Relaxed structures from a DFT study of interstitial C at the coherent twin boundary on (111) in Pt (Fm-3m)

They can include metastable forms and reference structures, such as a clean host or a free molecule. Learned potentials proposed many of the starting structures, and made any amorphous part.

A guest at one site (CPt192), relaxed in r2SCAN:
193
Lattice="8.3613 -4.8274 0 0 9.6548 0 0 0 36.4897" pbc="T T T"
Pt 5.565 -3.209 2.206
Pt 8.354 -3.213 2.195
Pt 4.172 -0.799 2.206
Pt 6.956 -0.8 2.206
Pt 2.793 1.614 2.195
Pt 5.582 1.618 2.206
Pt 1.393 4.015 2.206
Pt 4.191 4.028 2.206
Pt 6.975 4.029 2.206
Pt 0.002 6.427 2.206
Pt 2.784 6.427 2.206
Pt 1.393 8.844 2.195
Pt 1.393 0.806 4.438
Pt 6.959 -4.013 4.469
Pt 5.562 -1.601 4.482
Pt 8.349 -1.605 4.469
Pt 4.188 0.815 4.469
Pt 6.967 0.806 4.489
Pt 2.798 3.222 4.469
Pt 5.585 3.227 4.482
Pt 1.393 5.62 4.482
Pt 4.18 5.633 4.489
Pt 0.003 8.036 4.469
Pt 2.783 8.036 4.469
Pt 2.827 -0.022 6.727
Pt 1.393 2.463 6.727
Pt 8.319 4.805 6.727
Pt 6.937 -2.395 6.754
Pt 5.578 0.007 6.768
Pt 8.354 0.003 6.768
Pt 4.209 2.432 6.754
Pt 6.969 2.408 6.768
Pt 2.793 4.831 6.768
Pt 5.568 4.834 6.768
Pt 1.393 7.208 6.754
Pt 4.178 7.236 6.768
C 1.393 0.806 7.97
Pt 8.293 -3.178 9.133
Pt 4.216 -0.824 9.1
Pt 6.968 -0.79 9.088
Pt 2.854 1.65 9.133
Pt 5.584 1.604 9.088
Pt 8.349 1.605 9.088
Pt 4.179 4.037 9.088
Pt 6.931 4.004 9.1
Pt 1.393 4.066 9.1
Pt 2.798 6.432 9.088
Pt 5.562 6.431 9.088
Pt 1.393 8.774 9.133
Pt 8.36 -4.826 11.425
Pt 6.954 -2.405 11.413
Pt 2.786 0.001 11.425
Pt 5.57 0.006 11.403
Pt 8.359 -0.004 11.403
Pt 1.393 2.415 11.425
Pt 4.192 2.422 11.413
Pt 6.972 2.416 11.403
Pt 2.788 4.824 11.403
Pt 5.577 4.833 11.403
Pt 1.393 7.228 11.413
Pt 4.174 7.244 11.403
Pt 6.964 -4.012 13.681
Pt 5.555 -1.597 13.681
Pt 8.351 -1.61 13.681
Pt 1.393 0.806 13.69
Pt 4.183 0.815 13.681
Pt 6.967 0.806 13.67
Pt 2.796 3.218 13.681
Pt 5.592 3.23 13.681
Pt 1.393 5.612 13.681
Pt 4.18 5.633 13.67
Pt 0.006 8.04 13.681
Pt 2.78 8.04 13.681
Pt 5.57 -3.213 15.945
Pt 6.962 -0.802 15.945
Pt 5.577 1.615 15.945
Pt 4.185 4.026 15.945
Pt 0.001 6.433 15.945
Pt 2.785 6.433 15.945
Pt 8.359 -3.216 15.953
Pt 1.393 -0.805 15.953
Pt 4.172 -0.798 15.952
Pt 2.788 1.612 15.953
Pt 1.393 4.015 15.952
Pt 6.975 4.029 15.952
Pt 8.36 -4.826 18.224
Pt 4.179 -2.413 18.217
Pt 6.965 -2.411 18.219
Pt 2.786 0.001 18.224
Pt 5.573 0.002 18.217
Pt 8.36 0.001 18.217
Pt 1.393 2.415 18.224
Pt 4.181 2.416 18.219
Pt 6.968 2.415 18.217
Pt 2.787 4.828 18.217
Pt 5.574 4.83 18.217
Pt 1.393 7.241 18.219
Pt 6.966 -4.021 20.491
Pt 2.786 -1.608 20.491
Pt 5.572 -1.607 20.489
Pt 8.36 -1.607 20.491
Pt 1.393 0.806 20.491
Pt 4.18 0.807 20.491
Pt 6.967 0.806 20.488
Pt 2.787 3.22 20.491
Pt 5.574 3.22 20.489
Pt 1.393 5.632 20.489
Pt 4.18 5.633 20.488
Pt -0.001 8.046 20.491
Pt 5.573 -3.217 22.758
Pt 1.393 -0.803 22.76
Pt 4.179 -0.803 22.759
Pt 6.967 -0.803 22.758
Pt -0.001 1.611 22.76
Pt 2.786 1.611 22.76
Pt 5.574 1.611 22.758
Pt 1.393 4.024 22.759
Pt 4.18 4.024 22.758
Pt 6.967 4.025 22.759
Pt -0.001 6.438 22.758
Pt 2.786 6.438 22.758
Pt 8.36 -4.826 25.026
Pt 4.18 -2.412 25.024
Pt 6.966 -2.412 25.025
Pt 2.786 0.001 25.026
Pt 5.574 0.002 25.024
Pt 8.36 0.002 25.024
Pt 1.393 2.415 25.026
Pt 4.18 2.415 25.025
Pt 6.967 2.415 25.024
Pt 2.786 4.829 25.024
Pt 5.573 4.829 25.024
Pt 1.393 7.242 25.025
Pt 6.967 -4.021 27.321
Pt 2.786 -1.608 27.321
Pt 5.573 -1.607 27.321
Pt 8.36 -1.608 27.321
Pt 1.393 0.806 27.321
Pt 4.18 0.806 27.321
Pt 6.967 0.806 27.321
Pt 2.787 3.22 27.321
Pt 5.574 3.22 27.321
Pt 1.393 5.633 27.321
Pt 4.18 5.633 27.321
Pt 0 8.047 27.321
Pt 8.36 -4.826 29.616
Pt 4.18 -2.412 29.617
Pt 6.967 -2.412 29.617
Pt 2.786 0.001 29.616
Pt 5.574 0.001 29.617
Pt 1.393 2.415 29.616
Pt 4.18 2.415 29.617
Pt 6.967 2.415 29.617
Pt -0.001 4.829 29.617
Pt 2.786 4.829 29.617
Pt 5.573 4.829 29.617
Pt 1.393 7.243 29.617
Pt 5.573 -3.217 31.883
Pt 8.36 -3.217 31.882
Pt 1.393 -0.803 31.882
Pt 4.18 -0.803 31.883
Pt 6.967 -0.803 31.883
Pt 2.786 1.611 31.882
Pt 5.574 1.611 31.883
Pt 1.393 4.024 31.883
Pt 4.18 4.024 31.883
Pt 6.967 4.024 31.883
Pt -0.001 6.438 31.883
Pt 2.786 6.438 31.883
Pt 1.393 0.806 34.148
Pt 6.966 -4.021 34.151
Pt 2.787 -1.608 34.151
Pt 5.573 -1.607 34.153
Pt 8.36 -1.607 34.151
Pt 4.181 0.806 34.151
Pt 6.967 0.806 34.153
Pt 2.787 3.22 34.151
Pt 5.574 3.22 34.153
Pt 8.36 3.219 34.151
Pt 1.393 5.633 34.153
Pt 4.18 5.633 34.153
Pt 4.177 -2.411 36.425
Pt 6.964 -2.411 36.421
Pt 0 0.002 36.418
Pt 2.786 0.002 36.418
Pt 5.571 0.004 36.425
Pt 8.36 -0.002 36.425
Pt 1.393 2.414 36.418
Pt 4.183 2.417 36.421
Pt 6.97 2.416 36.425
Pt 2.787 4.826 36.425
Pt 5.576 4.831 36.425
Pt 1.393 7.239 36.421

A guest at one site (CPt192), relaxed in r2SCAN:
193
Lattice="8.3613 -4.8274 0 0 9.6548 0 0 0 36.4897" pbc="T T T"
Pt 5.578 -3.219 2.246
Pt 4.185 -0.805 2.247
Pt 6.972 -0.805 2.246
Pt 5.577 1.608 2.246
Pt 1.397 4.024 2.247
Pt 4.183 4.023 2.246
Pt 6.97 4.022 2.247
Pt 0.003 6.437 2.246
Pt 2.79 6.437 2.246
Pt 1.397 -0.805 2.251
Pt 0.003 1.609 2.251
Pt 2.79 1.609 2.251
Pt 6.971 -4.024 4.516
Pt 2.791 -1.609 4.516
Pt 5.578 -1.61 4.514
Pt 1.397 0.804 4.519
Pt 4.184 0.804 4.516
Pt 6.971 0.804 4.514
Pt 0.003 3.218 4.516
Pt 2.79 3.218 4.516
Pt 5.576 3.217 4.514
Pt 1.397 5.633 4.514
Pt 4.184 5.632 4.514
Pt 0.002 8.046 4.516
Pt 4.184 -2.414 6.779
Pt 6.971 -2.414 6.78
Pt 0.003 0 6.782
Pt 2.79 0 6.782
Pt 5.578 -0.001 6.779
Pt 1.397 2.414 6.782
Pt 4.183 2.413 6.78
Pt 6.97 2.413 6.779
Pt 0.003 4.828 6.779
Pt 2.79 4.828 6.779
Pt 5.577 4.827 6.779
Pt 1.397 7.241 6.78
Pt 5.577 -3.219 9.075
Pt 1.397 -0.805 9.076
Pt 4.184 -0.805 9.075
Pt 6.971 -0.805 9.075
Pt 0.003 1.609 9.076
Pt 2.79 1.609 9.076
Pt 5.577 1.608 9.075
Pt 1.397 4.023 9.075
Pt 4.183 4.023 9.075
Pt 6.97 4.022 9.075
Pt 0.003 6.437 9.075
Pt 2.79 6.437 9.075
Pt 4.183 -2.414 11.37
Pt 6.971 -2.414 11.371
Pt 0.003 0 11.371
Pt 2.79 0 11.371
Pt 5.577 0 11.37
Pt 1.397 2.413 11.371
Pt 4.184 2.414 11.371
Pt 6.971 2.414 11.37
Pt 0.003 4.827 11.37
Pt 2.79 4.827 11.37
Pt 5.577 4.827 11.37
Pt 1.397 7.241 11.371
Pt 6.97 -4.024 13.635
Pt 2.791 -1.609 13.635
Pt 5.578 -1.61 13.636
Pt 1.397 0.804 13.636
Pt 4.184 0.804 13.635
Pt 6.971 0.804 13.636
Pt 0.003 3.219 13.635
Pt 2.79 3.219 13.635
Pt 5.576 3.217 13.636
Pt 1.397 5.633 13.636
Pt 4.184 5.632 13.636
Pt 0.002 8.045 13.635
Pt 5.578 -3.219 15.904
Pt 1.397 -0.805 15.901
Pt 4.185 -0.805 15.903
Pt 6.972 -0.805 15.904
Pt 0.003 1.609 15.901
Pt 2.79 1.609 15.901
Pt 5.577 1.608 15.904
Pt 1.397 4.024 15.903
Pt 4.183 4.023 15.904
Pt 6.97 4.022 15.903
Pt 0.002 6.437 15.904
Pt 2.791 6.437 15.904
Pt 4.189 -2.415 18.174
Pt 6.98 -2.419 18.17
Pt 0.002 -0.001 18.171
Pt 2.791 -0.001 18.171
Pt 5.581 -0.004 18.174
Pt 1.397 2.415 18.171
Pt 4.174 2.408 18.17
Pt 6.965 2.412 18.174
Pt 0.005 4.833 18.174
Pt 2.789 4.833 18.174
Pt 5.573 4.823 18.174
Pt 1.397 7.252 18.17
Pt 2.802 -1.604 20.441
Pt 5.607 -1.626 20.436
Pt 1.397 0.804 20.444
Pt 4.185 0.792 20.441
Pt 0.013 3.226 20.441
Pt 2.78 3.226 20.441
Pt 5.547 3.201 20.436
Pt 8.352 3.223 20.441
Pt 6.969 5.619 20.441
Pt 1.397 5.666 20.436
Pt 6.971 0.804 20.453
Pt 4.184 5.632 20.453
Pt 1.397 -0.797 22.714
Pt 4.234 -0.834 22.686
Pt 7 -0.813 22.726
Pt 0.009 1.605 22.714
Pt 2.784 1.605 22.714
Pt 5.556 1.587 22.726
Pt 8.356 1.639 22.726
Pt 4.154 4.015 22.726
Pt 6.92 3.993 22.686
Pt 1.397 4.081 22.686
Pt 5.599 6.414 22.726
Pt 2.798 6.466 22.726
Pt 4.236 -2.446 25.009
Pt 6.988 -2.424 25.014
Pt 2.945 -0.09 24.958
Pt 5.632 -0.03 25.009
Pt 4.166 2.403 25.014
Pt 6.918 2.381 25.009
Pt 1.397 2.593 24.958
Pt 8.209 4.738 24.958
Pt 5.523 4.798 25.009
Pt 0.001 4.889 25.009
Pt 2.792 4.889 25.009
Pt 1.397 7.261 25.014
C 1.397 0.804 25.652
Pt 6.959 -4.018 27.343
Pt 5.574 -1.607 27.33
Pt 8.354 -1.602 27.343
Pt 4.195 0.809 27.343
Pt 6.971 0.804 27.332
Pt 2.8 3.226 27.343
Pt 5.58 3.22 27.33
Pt 1.397 5.628 27.33
Pt 4.184 5.632 27.332
Pt 0.001 8.033 27.343
Pt 2.792 8.033 27.343
Pt 1.397 0.804 27.568
Pt 4.199 -2.418 29.644
Pt 6.983 -2.421 29.65
Pt 5.589 -0.011 29.644
Pt 4.172 2.407 29.65
Pt 6.955 2.409 29.644
Pt 0.007 4.843 29.644
Pt 2.786 4.843 29.644
Pt 5.565 4.816 29.644
Pt 1.397 7.255 29.65
Pt 2.819 -0.017 29.714
Pt 1.397 2.447 29.714
Pt 8.335 4.81 29.714
Pt 1.397 -0.805 31.949
Pt 4.207 -0.818 31.94
Pt 6.983 -0.806 31.917
Pt 0.003 1.609 31.949
Pt 2.79 1.609 31.949
Pt 5.57 1.599 31.917
Pt 8.359 1.621 31.917
Pt 4.171 4.021 31.917
Pt 6.947 4.009 31.94
Pt 1.397 4.05 31.94
Pt 2.795 6.448 31.917
Pt 5.585 6.426 31.917
Pt 2.795 -1.609 34.2
Pt 5.588 -1.616 34.196
Pt 1.397 0.804 34.214
Pt 4.186 0.799 34.2
Pt 6.971 0.804 34.188
Pt 0.006 3.222 34.2
Pt 2.787 3.222 34.2
Pt 5.566 3.212 34.196
Pt 8.359 3.219 34.2
Pt 1.397 5.644 34.196
Pt 4.184 5.632 34.188
Pt 6.969 5.627 34.2
Pt 4.186 -2.415 36.465
Pt 6.973 -2.415 36.467
Pt 0.001 -0.001 36.473
Pt 2.792 -0.001 36.473
Pt 5.579 -0.001 36.465
Pt 1.397 2.416 36.473
Pt 4.182 2.412 36.467
Pt 6.969 2.412 36.465
Pt 0.003 4.83 36.465
Pt 2.79 4.83 36.465
Pt 5.575 4.826 36.465
Pt 1.397 7.243 36.467

A guest at one site (CPt192), relaxed in r2SCAN:
193
Lattice="8.3613 -4.8274 0 0 9.6548 0 0 0 36.4897" pbc="T T T"
Pt 5.578 -3.218 2.256
Pt 1.396 -0.805 2.261
Pt 4.184 -0.805 2.261
Pt 6.971 -0.805 2.256
Pt 0.003 1.609 2.258
Pt 2.79 1.61 2.261
Pt 5.578 1.609 2.258
Pt 1.397 4.023 2.256
Pt 4.184 4.023 2.256
Pt 6.971 4.023 2.256
Pt 0.003 6.436 2.256
Pt 2.79 6.436 2.258
Pt 6.971 -4.023 4.525
Pt 2.79 -1.609 4.528
Pt 5.578 -1.609 4.526
Pt 1.397 0.805 4.528
Pt 4.184 0.805 4.528
Pt 6.971 0.804 4.525
Pt 0.004 3.218 4.525
Pt 2.79 3.219 4.526
Pt 5.577 3.218 4.525
Pt 1.397 5.632 4.525
Pt 4.184 5.632 4.525
Pt 0.003 8.045 4.526
Pt 4.184 -2.414 6.791
Pt 6.971 -2.414 6.79
Pt 0.003 0 6.791
Pt 2.79 0 6.793
Pt 5.578 0 6.791
Pt 1.397 2.414 6.791
Pt 4.184 2.414 6.791
Pt 6.971 2.414 6.79
Pt 0.003 4.827 6.789
Pt 2.79 4.828 6.79
Pt 5.577 4.827 6.789
Pt 1.396 7.241 6.791
Pt 5.578 -3.218 9.085
Pt 1.396 -0.805 9.085
Pt 4.184 -0.805 9.085
Pt 6.971 -0.805 9.085
Pt 0.004 1.609 9.085
Pt 2.79 1.61 9.085
Pt 5.577 1.609 9.085
Pt 1.397 4.023 9.085
Pt 4.184 4.023 9.085
Pt 6.971 4.022 9.085
Pt 0.003 6.436 9.085
Pt 2.79 6.437 9.085
Pt 4.184 -2.414 11.379
Pt 6.971 -2.414 11.38
Pt 0.003 0 11.379
Pt 2.79 0 11.378
Pt 5.578 0 11.379
Pt 1.397 2.414 11.379
Pt 4.184 2.414 11.379
Pt 6.971 2.414 11.38
Pt 0.003 4.827 11.38
Pt 2.79 4.828 11.38
Pt 5.577 4.827 11.38
Pt 1.396 7.241 11.379
Pt 6.971 -4.023 13.645
Pt 2.79 -1.609 13.642
Pt 5.578 -1.61 13.645
Pt 1.396 0.805 13.642
Pt 4.184 0.805 13.642
Pt 6.971 0.804 13.645
Pt 0.004 3.218 13.645
Pt 2.79 3.219 13.645
Pt 5.577 3.218 13.645
Pt 1.396 5.632 13.645
Pt 4.184 5.632 13.645
Pt 0.002 8.045 13.645
Pt 5.579 -3.219 15.914
Pt 1.395 -0.805 15.908
Pt 4.185 -0.805 15.908
Pt 6.972 -0.805 15.914
Pt 0.004 1.609 15.913
Pt 2.79 1.611 15.908
Pt 5.576 1.609 15.913
Pt 1.396 4.024 15.914
Pt 4.184 4.024 15.914
Pt 6.969 4.022 15.914
Pt 0.002 6.435 15.914
Pt 2.79 6.438 15.913
Pt 4.188 -2.414 18.18
Pt 6.98 -2.419 18.183
Pt 2.79 0 18.169
Pt 5.579 -0.004 18.18
Pt 1.399 2.417 18.18
Pt 4.182 2.417 18.18
Pt 6.962 2.409 18.183
Pt 0.003 4.827 18.19
Pt 2.79 4.837 18.183
Pt 5.577 4.827 18.19
Pt 1.393 7.241 18.18
Pt 0.001 9.651 18.18
Pt 2.79 -1.611 20.435
Pt 5.599 -1.622 20.44
Pt 1.395 0.805 20.435
Pt 4.185 0.805 20.435
Pt 2.79 3.244 20.44
Pt 8.342 3.206 20.44
Pt 6.964 0.796 20.464
Pt 0.014 3.217 20.464
Pt 5.567 3.217 20.464
Pt 1.393 5.642 20.464
Pt 4.188 5.642 20.464
Pt 6.978 5.623 20.464
Pt 5.589 -3.222 22.738
Pt 4.208 -0.819 22.67
Pt 6.98 -0.813 22.738
Pt 0.012 1.604 22.739
Pt 2.79 1.637 22.67
Pt 5.568 1.604 22.739
Pt 8.353 1.606 22.738
Pt 1.4 4.035 22.738
Pt 4.181 4.035 22.738
Pt 6.962 4.014 22.738
Pt 2.79 6.447 22.739
Pt 1.373 8.836 22.67
Pt 2.79 0 24.825
Pt 4.189 -2.416 25.011
Pt 6.973 -2.415 25.018
Pt 5.582 -0.003 25.011
Pt 1.397 2.419 25.011
Pt 4.184 2.419 25.011
Pt 6.969 2.413 25.018
Pt 0.003 4.827 25.019
Pt 2.79 4.829 25.018
Pt 5.577 4.827 25.019
Pt 8.36 4.825 25.011
Pt 1.392 7.239 25.011
C 2.79 0 26.736
Pt 6.903 -3.983 27.338
Pt 5.557 -1.597 27.336
Pt 8.296 -1.57 27.338
Pt 7.039 0.844 27.338
Pt 2.79 3.194 27.336
Pt 5.646 3.257 27.338
Pt 1.397 5.553 27.338
Pt 4.183 5.553 27.338
Pt 0.024 8.058 27.336
Pt 1.234 0.899 27.41
Pt 4.347 0.899 27.41
Pt 2.79 7.857 27.41
Pt 4.208 -2.415 29.683
Pt 6.991 -2.425 29.654
Pt 2.79 0 29.699
Pt 5.59 -0.02 29.683
Pt 1.408 2.435 29.683
Pt 4.173 2.435 29.683
Pt 6.951 2.402 29.654
Pt 0.003 4.827 29.661
Pt 5.577 4.827 29.661
Pt 8.351 4.807 29.683
Pt 2.79 4.85 29.654
Pt 1.373 7.24 29.683
Pt 5.593 -3.221 31.935
Pt 6.981 -0.817 31.935
Pt 0.015 1.603 31.939
Pt 5.566 1.603 31.939
Pt 8.349 1.607 31.935
Pt 1.402 4.037 31.935
Pt 4.178 4.037 31.935
Pt 6.961 4.011 31.935
Pt 2.79 6.45 31.939
Pt 4.188 -0.807 31.957
Pt 2.79 1.614 31.957
Pt 1.393 8.848 31.957
Pt 6.974 -4.027 34.204
Pt 2.79 -1.608 34.219
Pt 5.583 -1.612 34.209
Pt 1.397 0.804 34.219
Pt 4.183 0.804 34.219
Pt 6.968 0.801 34.204
Pt 0.008 3.217 34.204
Pt 2.79 3.224 34.209
Pt 5.572 3.217 34.204
Pt 8.359 3.215 34.209
Pt 1.395 5.637 34.204
Pt 4.186 5.637 34.204
Pt 4.185 -2.414 36.479
Pt 6.972 -2.414 36.475
Pt 0.002 -0.001 36.479
Pt 2.79 0 36.486
Pt 5.578 -0.001 36.479
Pt 1.397 2.415 36.479
Pt 4.184 2.415 36.479
Pt 6.97 2.413 36.475
Pt 0.003 4.827 36.474
Pt 2.79 4.828 36.475
Pt 5.577 4.827 36.474
Pt 1.396 7.24 36.479

A guest at one site (CPt192), relaxed in r2SCAN:
193
Lattice="8.3613 -4.8274 0 0 9.6548 0 0 0 36.4897" pbc="T T T"
Pt 5.573 -3.217 2.217
Pt 8.351 -3.207 2.199
Pt 4.175 -0.817 2.199
Pt 6.954 -0.796 2.211
Pt 2.786 1.61 2.17
Pt 5.582 1.621 2.199
Pt 8.36 1.61 2.217
Pt 1.379 4.027 2.199
Pt 4.193 4.027 2.199
Pt 6.98 4.031 2.211
Pt 2.786 6.423 2.211
Pt 1.397 8.838 2.199
Pt 6.959 -4.018 4.5
Pt 5.574 -1.617 4.5
Pt 8.332 -1.592 4.49
Pt 1.345 0.778 4.455
Pt 4.227 0.778 4.455
Pt 6.974 0.809 4.5
Pt 5.601 3.236 4.49
Pt 8.359 3.211 4.5
Pt 2.786 3.274 4.455
Pt 1.385 5.638 4.5
Pt 4.187 5.638 4.5
Pt 2.786 8.014 4.49
C 2.786 1.61 5.664
Pt 4.187 -2.418 6.79
Pt 6.958 -2.417 6.79
Pt 2.786 -0.058 6.847
Pt 5.602 -0.016 6.802
Pt 8.359 0.011 6.79
Pt 1.342 2.444 6.847
Pt 4.23 2.444 6.847
Pt 6.975 2.411 6.79
Pt 5.574 4.838 6.79
Pt 8.331 4.811 6.802
Pt 2.786 4.862 6.802
Pt 1.384 7.237 6.79
Pt 5.573 -3.217 9.102
Pt 8.349 -3.231 9.125
Pt 4.197 -0.806 9.125
Pt 6.983 -0.813 9.107
Pt 5.584 1.597 9.125
Pt 8.36 1.61 9.102
Pt 1.399 4.04 9.125
Pt 4.173 4.04 9.125
Pt 6.95 4.015 9.107
Pt 2.786 6.456 9.107
Pt 1.375 8.849 9.125
Pt 2.786 1.61 9.152
Pt 8.36 -4.826 11.414
Pt 6.962 -2.41 11.413
Pt 2.786 -0.005 11.418
Pt 5.573 0.001 11.414
Pt 8.355 0.004 11.413
Pt 1.387 2.418 11.418
Pt 4.185 2.418 11.418
Pt 6.971 2.418 11.413
Pt 2.786 4.828 11.414
Pt 5.578 4.831 11.413
Pt 1.392 7.237 11.413
Pt 4.179 7.237 11.413
Pt 6.968 -4.021 13.678
Pt 2.786 -1.609 13.68
Pt 5.572 -1.608 13.678
Pt 8.359 -1.608 13.68
Pt 1.393 0.806 13.682
Pt 4.179 0.806 13.682
Pt 6.966 0.807 13.678
Pt 2.786 3.218 13.682
Pt 5.574 3.22 13.68
Pt 1.392 5.632 13.678
Pt 4.18 5.632 13.678
Pt 0 8.047 13.678
Pt 5.573 -3.217 15.947
Pt 8.36 -3.217 15.948
Pt 1.392 -0.804 15.948
Pt 4.18 -0.804 15.948
Pt 6.966 -0.803 15.947
Pt 5.574 1.61 15.948
Pt 8.36 1.61 15.947
Pt 1.392 4.024 15.948
Pt 4.18 4.024 15.948
Pt 6.967 4.024 15.947
Pt 2.786 6.437 15.947
Pt 2.786 1.61 15.95
Pt 8.36 -4.826 18.219
Pt 4.179 -2.413 18.219
Pt 6.966 -2.412 18.219
Pt 2.786 0.001 18.219
Pt 5.573 0.001 18.219
Pt 8.36 0.001 18.219
Pt 1.392 2.415 18.219
Pt 4.179 2.415 18.219
Pt 6.967 2.415 18.219
Pt 2.786 4.828 18.219
Pt 5.573 4.828 18.219
Pt 1.393 7.242 18.219
Pt 6.967 -4.022 20.489
Pt 2.786 -1.608 20.489
Pt 5.573 -1.608 20.489
Pt 8.36 -1.608 20.489
Pt 1.392 0.806 20.49
Pt 4.179 0.806 20.49
Pt 6.967 0.806 20.489
Pt 2.786 3.219 20.49
Pt 5.573 3.219 20.489
Pt 8.36 3.219 20.489
Pt 1.392 5.633 20.489
Pt 4.179 5.633 20.489
Pt 5.573 -3.217 22.758
Pt 8.36 -3.217 22.758
Pt 1.392 -0.804 22.758
Pt 4.18 -0.804 22.758
Pt 6.967 -0.804 22.758
Pt 2.786 1.61 22.759
Pt 5.573 1.61 22.758
Pt 8.36 1.61 22.758
Pt 1.392 4.024 22.758
Pt 4.179 4.024 22.758
Pt 6.966 4.024 22.758
Pt 2.786 6.438 22.758
Pt 8.36 -4.826 25.024
Pt 4.18 -2.413 25.024
Pt 6.967 -2.413 25.024
Pt 2.786 0.001 25.024
Pt 5.573 0.001 25.024
Pt 8.36 0.001 25.024
Pt 1.392 2.415 25.024
Pt 4.18 2.415 25.024
Pt 6.967 2.415 25.024
Pt 2.786 4.828 25.024
Pt 5.573 4.828 25.024
Pt 1.392 7.242 25.024
Pt 6.967 -4.022 27.32
Pt 2.786 -1.608 27.32
Pt 5.573 -1.608 27.32
Pt 8.36 -1.608 27.32
Pt 1.392 0.806 27.32
Pt 4.179 0.806 27.32
Pt 6.967 0.806 27.32
Pt 2.786 3.219 27.32
Pt 5.573 3.219 27.32
Pt 8.36 3.219 27.32
Pt 1.392 5.633 27.32
Pt 4.179 5.633 27.32
Pt 8.36 -4.826 29.616
Pt 4.179 -2.413 29.616
Pt 6.966 -2.413 29.616
Pt 2.786 0.001 29.615
Pt 5.573 0.001 29.616
Pt 8.36 0.001 29.616
Pt 1.392 2.415 29.615
Pt 4.18 2.415 29.615
Pt 6.967 2.415 29.616
Pt 2.786 4.828 29.616
Pt 5.573 4.828 29.616
Pt 1.392 7.242 29.616
Pt 5.573 -3.217 31.882
Pt 8.359 -3.217 31.881
Pt 1.392 -0.804 31.881
Pt 4.18 -0.804 31.881
Pt 6.966 -0.803 31.882
Pt 2.786 1.61 31.879
Pt 5.574 1.61 31.881
Pt 8.36 1.61 31.882
Pt 1.392 4.024 31.881
Pt 4.18 4.024 31.881
Pt 6.967 4.024 31.882
Pt 2.786 6.437 31.882
Pt 8.357 -1.607 34.149
Pt 1.393 0.806 34.147
Pt 4.179 0.806 34.147
Pt 2.786 3.219 34.147
Pt 5.576 3.221 34.149
Pt 2.786 8.044 34.149
Pt 6.968 -4.02 34.152
Pt 5.571 -1.607 34.152
Pt 6.965 0.807 34.152
Pt 1.392 5.631 34.152
Pt 4.18 5.631 34.152
Pt 0.001 8.048 34.152
Pt 6.959 -2.406 36.423
Pt 0.006 0.005 36.423
Pt 2.786 -0.006 36.413
Pt 5.566 0.005 36.423
Pt 8.35 0.004 36.423
Pt 1.386 2.418 36.413
Pt 4.186 2.418 36.413
Pt 6.974 2.422 36.423
Pt 2.786 4.82 36.423
Pt 5.583 4.832 36.423
Pt 1.395 7.232 36.423
Pt 4.177 7.232 36.423
